Relaxed structures from a DFT study of the reaction NH3(g) → NH2* + H* (dissociative adsorption; NH2 goes to the Ga adatom and H to the N rest atom) at an adatom and the nearest rest atom (bare Ga and bare N) on clean GaN(000-1)-2×2 with Ga adatoms

They can include metastable forms and reference structures, such as a clean host or a free molecule. Learned potentials proposed many of the starting structures, and made any amorphous part.

A slab (Ga51H21N52), relaxed in r2SCAN+rVV10 with the first 45 atoms held:
124
Lattice="11.0051 0 0 -5.5026 9.5307 0 0 0 27.5" pbc="T T F"
H 0.884 0.057 6
H 2.359 0.795 6
H 7.762 2.325 6
H 6.386 3.234 6
H 7.861 3.972 6
H 2.26 5.502 6
H 0.884 6.411 6
H 2.359 7.149 6
H -3.243 8.679 6
N 1.834 0 6.337
N 7.337 3.177 6.337
N 1.834 6.354 6.337
H 7.337 0 6.707
H -0.917 1.588 6.707
H 4.586 1.588 6.707
H 1.834 3.177 6.707
H -0.917 4.765 6.707
H 4.585 4.765 6.707
H -3.668 6.354 6.707
H -0.917 7.942 6.707
H 4.585 7.942 6.707
Ga 1.834 0 8.277
Ga 7.337 0 8.277
Ga -0.917 1.588 8.277
Ga 4.586 1.588 8.277
Ga 1.834 3.177 8.277
Ga 7.337 3.177 8.277
Ga -0.917 4.765 8.277
Ga 4.585 4.765 8.277
Ga -3.668 6.354 8.277
Ga 1.834 6.354 8.277
Ga -0.917 7.942 8.277
Ga 4.585 7.942 8.277
N 3.668 0 8.915
N 9.171 0 8.915
N 0.917 1.588 8.915
N 6.42 1.588 8.915
N -1.834 3.177 8.915
N 3.668 3.177 8.915
N 0.917 4.765 8.915
N 6.42 4.765 8.915
N -1.834 6.354 8.915
N 3.668 6.354 8.915
N -4.585 7.942 8.915
N 0.917 7.942 8.915
Ga 9.168 0.004 10.854
Ga 0.918 1.586 10.854
Ga 6.427 1.59 10.867
Ga 3.665 3.182 10.854
Ga 9.165 3.171 10.867
Ga 0.925 4.768 10.867
Ga 6.421 4.763 10.855
Ga 3.663 6.347 10.866
Ga -1.837 6.359 10.854
Ga -4.577 7.943 10.866
Ga 0.919 7.94 10.854
Ga -1.84 9.525 10.866
N 1.828 0.009 11.523
N -0.904 1.589 11.514
N 4.585 1.587 11.468
N 1.828 3.167 11.518
N 7.331 3.187 11.52
N -0.915 4.765 11.468
N 4.597 4.765 11.518
N 7.331 6.343 11.517
N 1.829 6.363 11.523
N -0.905 7.943 11.518
N 4.587 7.939 11.468
N 1.828 9.52 11.514
Ga 4.588 1.588 13.391
Ga -0.918 4.763 13.391
Ga 4.584 7.944 13.39
Ga 1.821 0.023 13.476
Ga -0.893 1.588 13.468
Ga 1.821 3.153 13.471
Ga 7.325 3.197 13.474
Ga 4.612 4.765 13.471
Ga 7.323 6.33 13.471
Ga 1.821 6.377 13.476
Ga -0.89 7.942 13.471
Ga 1.822 9.51 13.468
N 3.67 0.003 14.037
N 6.414 1.588 14.028
N -1.831 3.181 14.028
N 3.67 3.174 14.035
N 0.914 4.765 14.037
N -1.832 6.351 14.035
N 3.671 6.356 14.037
N 6.416 7.941 14.037
N 3.671 9.526 14.027
N 0.916 1.589 14.266
N 6.42 4.765 14.266
N 0.917 7.943 14.266
Ga 3.733 0.111 15.956
Ga 6.315 1.587 15.951
Ga 3.733 3.065 15.955
Ga -1.781 3.267 15.952
Ga 0.789 4.765 15.956
Ga -1.77 6.242 15.955
Ga 3.733 6.465 15.956
Ga 6.291 7.941 15.956
Ga 3.721 9.44 15.95
Ga 0.893 1.588 16.346
Ga 6.432 4.745 16.346
Ga 0.929 7.963 16.345
N 7.4 0.109 16.733
N 4.597 1.588 16.657
N 9.961 1.588 16.733
N 7.4 3.067 16.733
N 1.892 3.276 16.721
N -0.923 4.756 16.656
N 4.47 4.765 16.721
N 1.892 6.254 16.72
N -3.611 6.453 16.72
N -1.032 7.942 16.72
N 4.58 7.952 16.657
N -3.611 9.43 16.72
Ga 2.751 4.765 17.647
Ga -2.751 7.941 17.647
Ga 8.254 1.588 17.689
N 8.247 1.575 19.725
H 8.727 0.749 20.066
H 7.291 1.566 20.066
H 8.717 2.402 20.081

A slab (Ga51H21N52), relaxed in r2SCAN+rVV10 with the first 45 atoms held:
124
Lattice="11.0051 0 0 -5.5026 9.5307 0 0 0 27.5" pbc="T T F"
H 0.884 0.057 6
H 2.359 0.795 6
H 7.762 2.325 6
H 6.386 3.234 6
H 7.861 3.972 6
H 2.26 5.502 6
H 0.884 6.411 6
H 2.359 7.149 6
H -3.243 8.679 6
N 1.834 0 6.337
N 7.337 3.177 6.337
N 1.834 6.354 6.337
H 7.337 0 6.707
H -0.917 1.588 6.707
H 4.586 1.588 6.707
H 1.834 3.177 6.707
H -0.917 4.765 6.707
H 4.585 4.765 6.707
H -3.668 6.354 6.707
H -0.917 7.942 6.707
H 4.585 7.942 6.707
Ga 1.834 0 8.277
Ga 7.337 0 8.277
Ga -0.917 1.588 8.277
Ga 4.586 1.588 8.277
Ga 1.834 3.177 8.277
Ga 7.337 3.177 8.277
Ga -0.917 4.765 8.277
Ga 4.585 4.765 8.277
Ga -3.668 6.354 8.277
Ga 1.834 6.354 8.277
Ga -0.917 7.942 8.277
Ga 4.585 7.942 8.277
N 3.668 0 8.915
N 9.171 0 8.915
N 0.917 1.588 8.915
N 6.42 1.588 8.915
N -1.834 3.177 8.915
N 3.668 3.177 8.915
N 0.917 4.765 8.915
N 6.42 4.765 8.915
N -1.834 6.354 8.915
N 3.668 6.354 8.915
N -4.585 7.942 8.915
N 0.917 7.942 8.915
Ga 9.167 0.005 10.855
Ga 0.919 1.585 10.854
Ga 6.429 1.589 10.865
Ga 3.665 3.182 10.854
Ga 9.165 3.171 10.866
Ga 0.924 4.768 10.866
Ga 6.422 4.762 10.854
Ga 3.663 6.349 10.866
Ga -1.836 6.36 10.855
Ga -4.577 7.945 10.866
Ga 0.918 7.94 10.856
Ga -1.839 9.523 10.865
N 1.831 0.009 11.523
N -0.906 1.588 11.515
N 4.588 1.584 11.464
N 1.826 3.167 11.511
N 7.33 3.184 11.523
N -0.918 4.764 11.468
N 4.598 4.767 11.511
N 7.331 6.344 11.515
N 1.828 6.365 11.52
N -0.904 7.944 11.523
N 4.587 7.942 11.468
N 1.827 9.52 11.523
Ga 4.586 1.586 13.383
Ga -0.914 4.766 13.392
Ga 4.583 7.94 13.392
Ga 1.824 0.022 13.476
Ga -0.892 1.587 13.467
Ga 1.817 3.157 13.464
Ga 7.323 3.196 13.476
Ga 4.611 4.77 13.463
Ga 7.326 6.332 13.467
Ga 1.822 6.374 13.474
Ga -0.887 7.944 13.48
Ga 1.818 9.506 13.48
N 3.675 0.007 14.049
N 6.41 1.587 14.05
N -1.833 3.179 14.034
N 3.672 3.17 14.006
N 0.912 4.767 14.03
N -1.832 6.353 14.035
N 3.67 6.359 14.03
N 6.418 7.942 14.033
N 3.668 9.529 14.034
N 0.916 1.586 14.256
N 6.423 4.765 14.256
N 0.92 7.937 14.282
Ga 3.716 3.095 15.917
Ga 3.733 0.119 15.971
Ga 6.284 1.592 15.971
Ga -1.771 3.289 15.953
Ga 0.815 4.756 15.957
Ga -1.767 6.245 15.953
Ga 3.728 6.438 15.957
Ga 6.292 7.943 15.952
Ga 3.729 9.418 15.952
Ga 0.926 1.608 16.33
Ga 6.398 4.767 16.329
Ga 0.932 7.917 16.371
N 4.58 7.935 16.649
N 7.39 0.101 16.728
N 4.566 1.621 16.688
N 9.972 1.588 16.712
N 7.394 3.076 16.724
N 1.894 3.277 16.701
N -0.907 4.766 16.651
N 4.469 4.764 16.699
N -3.61 6.454 16.713
N -1.031 7.947 16.728
N -3.61 9.431 16.724
N 1.91 6.223 16.764
Ga 8.263 1.588 17.648
Ga -2.755 7.935 17.648
Ga 2.773 4.727 17.703
H 3.803 2.911 18.893
N 3.374 3.712 19.378
H 4.091 4.169 19.932
H 2.639 3.364 19.986
